Relaxed structures: Pnma TiSi(210) on P-62m SrP(10-10)

3 cells of TiSi(210) on 3 of SrP(10-10), with [1-20] along [1-213]; the film is strained by +4.2% and −4.1% in the plane and +0.5% along its normal. The learned potential PET-MAD placed the film on the substrate, for up to three pairs of terminations. DFT then relaxed up to 6 Å on each side of the interface, with the rest of the substrate held and the rest of the film rigid, and the same atoms of each slab alone.

The strained slab of Pnma TiSi(210) alone (60 Si and 60 Ti atoms), relaxed in r2SCAN+rVV10:
120
Lattice="6.0269 8.0547 0 -12.0537 8.0547 0 0 0 24" pbc="T T F"
Si -0.309 2.277 6.612
Si -4.327 4.962 6.612
Si 3.488 5.794 6.616
Si -8.345 7.647 6.612
Si -0.531 8.479 6.616
Si -4.548 11.164 6.616
Ti 2.03 3.683 6.971
Ti -1.988 6.368 6.971
Ti 4.049 8.389 6.995
Ti -6.006 9.053 6.971
Ti 0.031 11.074 6.995
Ti -3.987 13.759 6.995
Si 1.685 9.125 7.313
Si -2.333 11.81 7.313
Si -6.351 14.495 7.313
Si -0.416 4.501 7.355
Si -4.434 7.186 7.355
Si -8.452 9.871 7.355
Ti -2.744 3.176 7.488
Ti -6.762 5.861 7.488
Ti 1.196 6.589 7.476
Ti -10.779 8.546 7.488
Ti -2.822 9.274 7.476
Ti -6.84 11.959 7.476
Si 1.282 4.525 9.176
Si -2.736 7.21 9.176
Si 5.218 7.955 9.163
Si -6.753 9.895 9.176
Si 1.2 10.64 9.163
Si -2.818 13.325 9.163
Ti -0.328 2.455 9.287
Ti -4.346 5.139 9.287
Ti 3.623 5.849 9.263
Ti -8.364 7.824 9.287
Ti -0.395 8.534 9.263
Ti -4.413 11.219 9.263
Ti -1.146 5.367 9.822
Ti -5.164 8.052 9.822
Ti 2.869 8.736 9.79
Ti -9.182 10.737 9.822
Ti -1.149 11.421 9.79
Ti -5.167 14.106 9.79
Si -2.642 3.214 9.991
Si -6.66 5.899 9.991
Si 1.18 6.727 9.994
Si -10.678 8.584 9.991
Si -2.838 9.412 9.994
Si -6.856 12.097 9.994
Si 0.789 2.131 11.597
Si -3.229 4.816 11.597
Si 2.972 6.701 11.591
Si -7.246 7.501 11.597
Si -1.046 9.386 11.591
Si -5.064 12.071 11.591
Ti 1.311 4.646 11.738
Ti -2.707 7.331 11.738
Ti 5.284 8.029 11.722
Ti -6.725 10.016 11.738
Ti 1.266 10.713 11.722
Ti -2.752 13.398 11.722
Ti -1.521 2.911 12.258
Ti -5.539 5.596 12.258
Ti 0.537 7.584 12.274
Ti -9.557 8.28 12.258
Ti -3.481 10.269 12.274
Ti -7.499 12.954 12.274
Si -1.008 5.434 12.398
Si -5.026 8.119 12.398
Si 2.864 8.913 12.402
Si -9.044 10.804 12.398
Si -1.154 11.598 12.402
Si -5.172 14.283 12.402
Si 2.425 4.331 14.011
Si -1.593 7.016 14.011
Si 4.633 8.87 14.004
Si -5.611 9.701 14.011
Si 0.615 11.555 14.004
Si -3.403 14.24 14.004
Ti 0.93 2.174 14.16
Ti -3.088 4.859 14.16
Ti 2.95 6.861 14.183
Ti -7.106 7.543 14.16
Ti -1.068 9.546 14.183
Ti -5.086 12.231 14.183
Ti 0.107 5.094 14.712
Ti -3.911 7.779 14.712
Ti 2.189 9.752 14.734
Ti -7.929 10.464 14.712
Ti -1.829 12.437 14.734
Ti -5.847 15.122 14.734
Si -1.492 3.021 14.806
Si -5.51 5.706 14.806
Si 0.603 7.642 14.806
Si -9.528 8.391 14.806
Si -3.415 10.327 14.806
Si -7.433 13.012 14.806
Ti -1.42 0.949 16.513
Ti -5.438 3.633 16.513
Ti 2.532 4.343 16.503
Ti -9.456 6.318 16.513
Ti -1.486 7.028 16.503
Ti -5.504 9.713 16.503
Si 0.199 3.045 16.608
Si -3.819 5.73 16.608
Si 4.129 6.468 16.636
Si -7.837 8.415 16.608
Si 0.112 9.153 16.636
Si -3.906 11.838 16.636
Ti -2.237 3.858 17.011
Ti -6.255 6.543 17.011
Ti 1.758 7.212 16.976
Ti -10.273 9.228 17.011
Ti -2.26 9.897 16.976
Ti -6.278 12.582 16.976
Si 0.121 5.249 17.4
Si -3.897 7.934 17.4
Si 2.311 9.816 17.389
Si -7.915 10.619 17.4
Si -1.706 12.501 17.389
Si -5.724 15.185 17.389
